Monoclinic Ba2La2O2SeS2 from first principles

Ba2La2O2SeS2 was modelled from Sr2Bi2O2S3 (C2/m; itself a constructed crystal) by replacing Bi by La, then replacing Sr by Ba, then replacing 33.3% of the S by Se in an ordered pattern.

Method
Structure relaxed by r2SCAN in our DFT code. Relaxed separately: the hybrid HSE06 (our DFT code) and PBEsol (our DFT code).

Computing times, on virtual CPUs of a shared AMD EPYC server
Method | k-points | One run
r2SCAN (our DFT code) | 6×6×6 | 1.7 min on 1 CPU
PBEsol (our DFT code) | 6×6×6 | 65 s on 1 CPU
r2SCAN+D3(BJ)-ATM (our DFT code) | 6×6×6 | 64 s on 1 CPU
TM (VASP) | 6×6×6 | not given
DSH+SOC (our DFT code) | 3×3×3 | 2.8 min on 4 CPUs
HSE06 (our DFT code) | 4×4×4 | 67 s on 2 CPUs
One run is the wall time to compute the 9-atom cell from scratch, at fixed geometry with those k-points, plus any analysis of its bands, orbitals and charges, which differs between methods. One run of DSH+SOC (our DFT code) leaves out the run for its permittivity. Semilocal runs correct the energies, forces and stresses of HSE06 (our DFT code) for a coarse k-mesh, and a single run's time leaves them out.

The formation energy's elemental references include the S8 molecule. The HSE06 k-mesh is coarse, which can put its gap about 0.05 eV off.

Properties
Property | r2SCAN | HSE06 | PBEsol
Band gap (eV) | 2.63 | 3.13 | 2.13
Formation energy (eV/atom) | −2.818 | −2.688 | −2.548
Volume per atom (Å³) | 26.93 | 27.26 | 25.89
Mean static permittivity | 15.6 | n/a | 16.4
Bulk modulus (GPa) | n/a | 38 | 39
Harmonic-mean electron mass (m_e) | 0.738 | 0.702 | 0.718

In r2SCAN the gap is nearly direct; the valence edge is mainly S p and Se p; the conduction edge is mainly La d.

Stability
At 0 K, r2SCAN finds no imaginary vibration at the zone centre. Its r2SCAN energy of mixing from Ba2La2O2S3 and Ba2La2O2Se3 in the C2/m structure is +19 meV/atom.

Structure
The crystal is monoclinic (C2/m). Its primitive cell in fractional coordinates:
a, b, c = 4.268, 7.264, 8.561 Å; α, β, γ = 76.91°, 104.44°, 107.09°
O 0.6913 0.0381 0.3445
O 0.3087 0.9619 0.6555
Se 0 0 0
S 0.6359 0.5089 0.763
S 0.3641 0.4911 0.237
Ba 0.9031 0.1951 0.611
Ba 0.0969 0.8049 0.389
La 0.6914 0.2543 0.1285
La 0.3086 0.7457 0.8715

Ba has 3 O at 2.62 to 2.67 and 1 Se at 3.28 Å; La has 1 O at 2.14, 2 S at 2.93 and 2 Se at 3.07 Å.